Relaxed surfaces of Ca2Cu3 (Cmce)

Miller indices refer to the conventional cell with roughly a = 5.0 Å, b = 9.9 Å, c = 7.9 Å. A slab's termination, or an adsorbate's site, needn't be the most stable one. Unless it was free, the lattice is the bulk crystal's, which may come from another functional.

A (010) slab (8 Ca and 12 Cu atoms), relaxed in r2SCAN:
20
Lattice="5.0905 0 0 0 7.8777 0 0 0 23.1193" pbc="T T F"
Ca 2.545 0.517 7.497
Ca 0 3.422 7.497
Cu 1.273 5.908 8.417
Cu 3.818 5.908 8.417
Cu 2.545 3.961 9.162
Cu 0 7.855 9.162
Cu 1.273 1.969 9.827
Cu 3.818 1.969 9.827
Ca 0 4.703 10.757
Ca 2.545 7.114 10.757
Ca 0 0.764 12.362
Ca 2.545 3.175 12.362
Cu 1.273 5.908 13.292
Cu 3.818 5.908 13.292
Cu 2.545 0.023 13.957
Cu 0 3.916 13.957
Cu 1.273 1.969 14.702
Cu 3.818 1.969 14.702
Ca 2.545 4.456 15.622
Ca 0 7.361 15.622

A (010) slab with Cl added as an adsorbate (16 Ca, 1 Cl and 24 Cu atoms), relaxed in r2SCAN with the first 20 atoms held:
41
Lattice="5.0905 7.8777 0 -5.0905 7.8777 0 0 0 23.1193" pbc="T T F"
Ca 0 3.422 6.247
Ca -2.545 8.394 6.247
Ca 2.545 8.394 6.247
Ca 0 11.3 6.247
Cu -3.818 5.908 7.167
Cu -1.273 5.908 7.167
Cu 1.273 5.908 7.167
Cu 3.818 5.908 7.167
Cu -2.545 3.961 7.912
Cu 2.545 3.961 7.912
Cu 0 7.855 7.912
Cu 0 15.733 7.912
Cu -1.273 1.969 8.577
Cu 1.273 1.969 8.577
Cu -1.273 9.847 8.577
Cu 1.273 9.847 8.577
Ca 0 4.703 9.507
Ca -2.545 7.114 9.507
Ca 2.545 7.114 9.507
Ca 0 12.581 9.507
Ca 0 0.743 11.13
Ca 0 8.63 11.092
Ca -2.586 11.054 11.125
Ca 2.586 11.054 11.125
Cu -1.324 5.877 12.092
Cu 1.323 5.878 12.092
Cu -1.247 13.765 12.055
Cu 1.247 13.765 12.055
Cu 0 11.661 12.485
Cu -2.589 7.886 12.711
Cu 2.589 7.885 12.712
Cu 0 3.998 12.892
Cu -1.267 9.781 13.419
Cu 1.266 9.781 13.419
Cu -1.294 2.029 13.469
Cu 1.294 2.029 13.469
Ca -0.001 7.225 14.33
Ca 0.001 15.36 14.435
Ca -2.211 12.326 14.464
Ca 2.208 12.325 14.465
Cl -0.001 13.196 16.091

A (010) slab with OH added as an adsorbate (16 Ca, 24 Cu, 1 H and 1 O atoms), relaxed in r2SCAN with the first 20 atoms held:
42
Lattice="5.0905 7.8777 0 -5.0905 7.8777 0 0 0 23.1193" pbc="T T F"
Ca 0 3.422 6.247
Ca -2.545 8.394 6.247
Ca 2.545 8.394 6.247
Ca 0 11.3 6.247
Cu -3.818 5.908 7.167
Cu -1.273 5.908 7.167
Cu 1.273 5.908 7.167
Cu 3.818 5.908 7.167
Cu -2.545 3.961 7.912
Cu 2.545 3.961 7.912
Cu 0 7.855 7.912
Cu 0 15.733 7.912
Cu -1.273 1.969 8.577
Cu 1.273 1.969 8.577
Cu -1.273 9.847 8.577
Cu 1.273 9.847 8.577
Ca 0 4.703 9.507
Ca -2.545 7.114 9.507
Ca 2.545 7.114 9.507
Ca 0 12.581 9.507
Ca 0 0.744 11.103
Ca -2.494 11.048 11.138
Ca 2.494 11.048 11.138
Ca 0 8.633 11.154
Cu -1.243 5.886 12.015
Cu 1.243 5.886 12.015
Cu -3.754 5.871 12.094
Cu 3.754 5.871 12.094
Cu 0 3.736 12.407
Cu -2.494 7.884 12.718
Cu 2.494 7.884 12.718
Cu 0 11.871 12.875
Cu -3.83 9.766 13.441
Cu 3.83 9.766 13.441
Cu -1.306 9.925 13.503
Cu 1.306 9.925 13.503
Ca 0 15.054 14.34
Ca 0 7.461 14.443
Ca -1.994 4.502 14.47
Ca 1.994 4.502 14.47
O 0 5.401 15.508
H 0 5.38 16.473

A (010) slab with OH added as an adsorbate (16 Ca, 24 Cu, 1 H and 1 O atoms), relaxed in r2SCAN with the first 20 atoms held:
42
Lattice="5.0905 7.8777 0 -5.0905 7.8777 0 0 0 23.1193" pbc="T T F"
Ca 0 3.422 6.247
Ca -2.545 8.394 6.247
Ca 2.545 8.394 6.247
Ca 0 11.3 6.247
Cu -3.818 5.908 7.167
Cu -1.273 5.908 7.167
Cu 1.273 5.908 7.167
Cu 3.818 5.908 7.167
Cu -2.545 3.961 7.912
Cu 2.545 3.961 7.912
Cu 0 7.855 7.912
Cu 0 15.733 7.912
Cu -1.273 1.969 8.577
Cu 1.273 1.969 8.577
Cu -1.273 9.847 8.577
Cu 1.273 9.847 8.577
Ca 0 4.703 9.507
Ca -2.545 7.114 9.507
Ca 2.545 7.114 9.507
Ca 0 12.581 9.507
Ca 0.031 0.753 11.146
Ca -0.028 8.656 11.101
Ca 2.558 11.054 11.1
Ca -2.56 11.069 11.152
Cu -1.252 5.927 12.045
Cu 3.807 5.914 12.021
Cu 1.299 5.912 12.052
Cu 1.248 13.804 12.079
Cu 2.536 7.978 12.554
Cu 0.034 3.935 12.742
Cu -0.007 11.787 12.661
Cu -2.55 7.869 12.806
Cu -1.275 2 13.439
Cu 1.286 9.884 13.441
Cu -3.832 9.822 13.505
Cu -1.258 9.827 13.459
Ca -2.492 4.533 14.339
Ca 0.125 7.36 14.351
Ca 2.644 4.46 14.502
Ca -0.276 15.175 14.504
O 3.456 6.067 15.8
H 3.386 6.158 16.754

A (010) slab (16 Ca and 24 Cu atoms), relaxed in r2SCAN with the first 20 atoms held:
40
Lattice="5.0905 7.8777 0 -5.0905 7.8777 0 0 0 23.1193" pbc="T T F"
Ca 0 3.422 6.247
Ca -2.545 8.394 6.247
Ca 2.545 8.394 6.247
Ca 0 11.3 6.247
Cu -3.818 5.908 7.167
Cu -1.273 5.908 7.167
Cu 1.273 5.908 7.167
Cu 3.818 5.908 7.167
Cu -2.545 3.961 7.912
Cu 2.545 3.961 7.912
Cu 0 7.855 7.912
Cu 0 15.733 7.912
Cu -1.273 1.969 8.577
Cu 1.273 1.969 8.577
Cu -1.273 9.847 8.577
Cu 1.273 9.847 8.577
Ca 0 4.703 9.507
Ca -2.545 7.114 9.507
Ca 2.545 7.114 9.507
Ca 0 12.581 9.507
Ca 0 0.762 11.103
Ca 0 8.64 11.104
Ca -2.545 11.054 11.103
Ca 2.545 11.054 11.103
Cu -3.818 5.908 12.057
Cu -1.272 5.908 12.056
Cu 1.272 5.908 12.056
Cu 3.818 5.908 12.057
Cu 0 3.912 12.695
Cu -2.545 7.904 12.696
Cu 2.545 7.904 12.696
Cu 0 11.79 12.696
Cu -1.273 1.969 13.433
Cu 1.273 1.969 13.433
Cu -1.273 9.847 13.433
Cu 1.273 9.847 13.433
Ca -2.543 4.453 14.379
Ca 2.543 4.453 14.379
Ca 0 7.364 14.38
Ca 0 15.24 14.379
